Relaxed surfaces of Mg3SeS2 (Cc)

Miller indices refer to the conventional cell with roughly a = 7.1 Å, b = 12.3 Å, c = 7.1 Å, beta = 109.4°. A slab's termination, or an adsorbate's site, needn't be the most stable one. Unless it was free, the lattice is the bulk crystal's, which may come from another functional.

A (010) slab (12 Mg, 8 S and 4 Se atoms), relaxed in r2SCAN:
24
Lattice="7.0432 0 0 -2.3413 6.6475 0 0 0 24.511" pbc="T T F"
Se -1.2 5.925 7.007
S 3.538 2.557 7.105
Mg 3.344 0.258 7.601
Mg 5.645 3.513 7.555
Mg 2.367 3.392 9.046
Mg 0.038 0.054 9.172
S 0.067 2.527 9.201
S 2.418 5.848 9.252
Se 3.574 2.528 11.179
Mg -1.061 3.399 11.209
S -1.108 5.857 11.195
Mg 1.243 6.605 11.292
Mg -2.278 6.605 13.219
Se 0.052 2.528 13.332
Mg 2.461 3.399 13.302
S 2.413 5.857 13.316
Mg 3.559 0.054 15.339
S 3.588 2.527 15.31
S -1.104 5.848 15.259
Mg -1.155 3.392 15.465
Mg 6.866 0.258 16.91
Mg 2.123 3.513 16.956
S 0.016 2.557 17.406
Se 2.322 5.925 17.504

A (13-3) slab (36 Mg, 24 S and 12 Se atoms), relaxed in r2SCAN with the first 24 atoms held:
72
Lattice="12.2089 0 0 -4.0731 11.5153 0 0 0 24.6345" pbc="T T F"
Mg 0.574 6.378 11.228
Mg 0.569 0.58 11.298
Mg 4.59 0.718 11.289
Mg 8.794 0.732 11.307
S -1.456 4.99 11.295
S 2.626 5.016 11.317
Se 6.675 4.984 11.282
Mg 4.595 6.485 11.296
S 6.665 10.733 11.287
S -1.451 10.757 11.301
Se 2.625 10.772 11.303
Mg 8.782 6.444 11.373
Se 0.595 2.137 13.337
S 4.635 2.097 13.321
S 8.728 2.121 13.335
Mg 6.675 3.46 13.332
Mg 2.691 3.611 13.34
Mg 10.696 3.598 13.323
Se 0.572 7.864 13.316
S 4.65 7.87 13.329
Mg 6.68 9.257 13.261
Mg -1.508 9.364 13.33
S 8.733 7.896 13.35
Mg 2.679 9.324 13.407
Se 2.609 10.684 7.022
Se 2.635 4.929 7.059
S -1.474 4.939 7.199
S 6.686 4.912 7.164
S -1.429 10.686 7.207
S 6.66 10.689 7.194
Mg 0.585 0.26 7.569
Mg 4.61 0.411 7.601
Mg 8.759 0.396 7.613
Mg 0.528 6.133 7.586
Mg 4.722 6.149 7.613
Mg 8.701 6.06 7.579
Mg 6.686 3.513 9.143
Mg 10.696 3.611 9.221
Mg 2.605 9.279 9.159
Mg -1.372 9.365 9.234
Mg 6.607 9.367 9.218
Se 0.58 2.131 9.256
S 4.647 2.14 9.283
S 8.726 2.14 9.282
Mg 2.676 3.616 9.251
S 0.587 7.866 9.266
S 4.636 7.894 9.279
Se 8.722 7.922 9.275
S -1.459 5.011 15.339
S -1.446 10.773 15.348
Mg 4.644 0.671 15.376
Mg 8.679 0.732 15.406
S 2.624 5.021 15.351
Se 6.688 5.019 15.377
Mg 4.591 6.496 15.409
Mg 8.79 6.497 15.414
S 2.612 10.796 15.368
Se 6.687 10.757 15.352
Mg 0.646 0.709 15.498
Mg 0.578 6.389 15.453
Mg 10.756 3.23 16.973
Mg 2.593 3.284 17.026
Mg -1.471 9.032 17.02
Mg 2.644 9.053 17.042
Mg 6.723 3.202 17.116
Mg 6.686 8.9 17.05
S 8.756 2.057 17.429
S 4.623 7.825 17.429
S 8.75 7.826 17.435
S 0.581 2.129 17.455
Se 4.625 1.967 17.584
Se 0.589 7.777 17.604

A (101) slab (36 Mg, 24 S and 12 Se atoms), relaxed in r2SCAN with the first 24 atoms held:
72
Lattice="11.5004 0 0 0 12.2143 0 0 0 24.6238" pbc="T T F"
Mg 8.616 1.012 11.231
Mg 2.866 5.096 11.231
S 10.022 3.024 11.295
S 4.272 3.083 11.295
S 4.265 7.119 11.297
Se 10.012 7.146 11.289
Mg 2.783 9.082 11.297
Mg 8.533 9.24 11.297
Se 4.262 11.175 11.289
S 10.016 11.203 11.297
Mg 2.837 1.093 11.357
Mg 8.588 5.014 11.357
S 1.389 1.012 13.332
Se 7.136 1.039 13.325
Mg 11.407 2.975 13.333
Mg 5.657 3.133 13.333
Se 1.385 5.068 13.325
S 7.139 5.095 13.332
Mg 5.739 7.119 13.267
S 7.145 9.131 13.33
S 1.395 9.19 13.33
Mg 11.49 11.203 13.267
Mg 11.461 7.2 13.393
Mg 5.711 11.121 13.393
Se 4.337 7.152 7.047
Se 10.087 11.169 7.047
S 4.33 3.027 7.199
S 10.08 3.08 7.199
S 10.09 7.123 7.158
S 4.34 11.199 7.158
Mg 3.19 1 7.556
Mg 8.903 1.071 7.596
Mg 3.153 5.036 7.596
Mg 8.94 5.107 7.556
Mg 8.858 9.087 7.608
Mg 3.108 9.235 7.608
Mg 11.487 7.117 9.138
Mg 5.737 11.204 9.138
Mg 5.654 2.974 9.224
Mg 11.404 3.133 9.224
Mg 5.652 7.201 9.236
Mg 11.402 11.12 9.236
Se 1.349 1.023 9.272
S 7.146 1.009 9.253
S 1.396 5.099 9.253
Se 7.1 5.085 9.272
S 1.371 9.142 9.282
S 7.121 9.179 9.282
S 4.241 3.04 15.344
S 9.991 3.067 15.344
Mg 2.828 1.016 15.377
Mg 8.579 5.091 15.377
Se 4.252 7.127 15.359
S 9.989 7.119 15.361
Mg 8.525 9.099 15.404
Mg 2.775 9.223 15.404
S 4.238 11.203 15.361
Se 10.002 11.194 15.359
Mg 8.55 1.084 15.497
Mg 2.799 5.023 15.497
Mg 5.974 3.011 17.023
Mg 0.224 3.096 17.023
Mg 0.267 7.12 17
Mg 6.018 11.201 17
Mg 6.063 7.162 17.101
Mg 0.313 11.159 17.101
S 1.447 9.124 17.427
S 7.198 9.198 17.427
S 7.143 1.011 17.461
S 1.392 5.096 17.461
Se 1.527 1.052 17.583
Se 7.277 5.055 17.583

A (33-1) slab (36 Mg, 24 S and 12 Se atoms), relaxed in r2SCAN with the first 24 atoms held:
72
Lattice="7.0509 0 0 -0.0142 19.9296 0 0 0 24.628" pbc="T T F"
Mg 6.745 3.326 11.23
Mg 2.04 6.567 11.24
S 4.44 2.47 11.298
S 6.765 5.79 11.291
Se 2.071 9.121 11.291
Mg 4.518 9.889 11.315
Se 4.456 12.443 11.313
Mg 6.874 13.291 11.309
S 6.808 15.754 11.321
S 2.088 19.078 11.304
Mg 4.407 0.01 11.357
Mg 2.056 16.618 11.364
Se 0.901 2.48 13.326
Mg 3.349 3.248 13.35
Se 3.286 5.802 13.348
Mg 5.705 6.65 13.343
S 0.919 12.437 13.339
S 3.256 15.759 13.333
Mg 5.561 16.615 13.264
S 5.581 19.078 13.326
Mg 0.857 19.856 13.275
S 5.639 9.114 13.356
Mg 0.886 9.978 13.398
Mg 3.223 13.299 13.392
Se 4.343 2.553 7.049
Se 6.74 5.873 7.071
S 2.079 9.158 7.194
S 4.416 12.409 7.18
S 6.728 15.747 7.189
S 1.987 19.138 7.179
Mg 4.138 0.134 7.535
Mg 6.599 3.449 7.576
Mg 1.904 6.843 7.619
Mg 6.496 13.436 7.629
Mg 1.745 16.821 7.56
Mg 4.188 10.108 7.651
Mg 0.886 9.961 9.143
Mg 3.232 13.185 9.14
Mg 1.007 0.015 9.236
Mg 3.273 3.311 9.248
Mg 5.617 6.62 9.244
Mg 5.691 16.511 9.234
S 0.947 2.482 9.289
S 3.292 5.777 9.284
S 5.64 9.082 9.282
S 0.902 12.42 9.264
Se 3.252 15.741 9.264
Se 5.637 19.072 9.286
S 4.439 12.405 15.338
Se 6.797 15.748 15.345
Mg 4.542 0.009 15.417
S 4.481 2.468 15.382
S 6.805 5.803 15.373
S 2.092 9.107 15.362
Mg 4.422 9.935 15.382
Mg 6.779 13.188 15.394
Mg 2.182 16.524 15.437
Se 2.118 19.081 15.376
Mg 6.777 3.343 15.478
Mg 2.067 6.642 15.484
Mg 2.978 3.484 16.982
Mg 5.308 6.75 17.009
Mg 3.09 13.449 17.046
Mg 0.628 0.239 17.08
Mg 0.698 10.076 17.072
Mg 5.337 16.846 17.079
S 3.201 5.789 17.444
S 0.862 2.554 17.465
S 3.274 15.768 17.456
S 5.565 19.166 17.463
Se 5.497 9.156 17.57
Se 0.86 12.492 17.582

A (001) slab (12 Mg, 8 S and 4 Se atoms), relaxed in r2SCAN with the first 6 atoms held:
24
Lattice="7.0478 0 0 3.5239 6.1071 0 0 0 27.6124" pbc="T T F"
Mg 4.713 1.012 13.803
Mg 8.342 3.133 13.809
Mg 4.809 5.014 13.89
Se 7.13 1.039 14.657
S 3.602 3.024 14.667
S 7.132 5.095 14.665
Mg 7.044 0.954 7.781
Mg 7.107 4.989 7.79
Se 2.477 1.109 7.918
S 5.887 2.991 8.115
S 9.453 5.004 8.106
Mg 2.496 1.144 10.427
Mg 5.957 2.98 10.486
Mg 9.418 5.058 10.476
S 4.776 1 11.42
S 8.293 3.061 11.425
Se 4.801 5.117 11.407
Mg 7.196 5.091 17.027
Mg 7.108 1.148 17.144
Mg 3.584 2.922 17.063
S 2.406 0.906 18.082
S 5.909 3.167 18.057
Se 9.544 5.069 18.241
Mg 4.864 5.084 18.968

A (010) slab (18 Mg, 12 S and 6 Se atoms), relaxed in r2SCAN with the first 12 atoms held:
36
Lattice="7.0432 0 0 -2.3413 6.6475 0 0 0 30.6182" pbc="T T F"
Mg 7.04 0.004 13.267
Se -0.001 2.568 13.295
Mg 2.397 3.447 13.348
S 2.356 5.895 13.267
Mg 3.489 0.105 15.23
S 3.531 2.567 15.338
S -1.161 5.891 15.28
Mg -1.204 3.429 15.388
Mg 0.046 0.123 17.27
Se 2.35 5.892 17.323
S 0.005 2.572 17.351
Mg 2.347 3.327 17.351
Se -1.276 5.976 7.015
S 3.458 2.614 7.108
Mg 3.272 0.313 7.588
Mg 5.569 3.562 7.551
Mg 2.294 3.443 9.057
Mg -0.033 0.105 9.186
S -0.008 2.579 9.196
S 2.345 5.902 9.236
Se 3.495 2.583 11.197
Mg -1.141 3.456 11.195
S -1.186 5.911 11.214
Mg 3.507 0.012 11.265
Mg 3.551 0.132 19.423
S 3.507 2.587 19.404
Mg 5.858 3.336 19.354
Se -1.197 5.907 19.421
S -0.006 2.578 21.382
Mg 2.318 3.428 21.432
S 2.343 5.902 21.422
Mg 6.986 0.12 21.561
Mg 5.623 3.637 23.03
Mg 3.219 0.238 23.067
S -1.234 5.938 23.51
Se 3.417 2.653 23.603
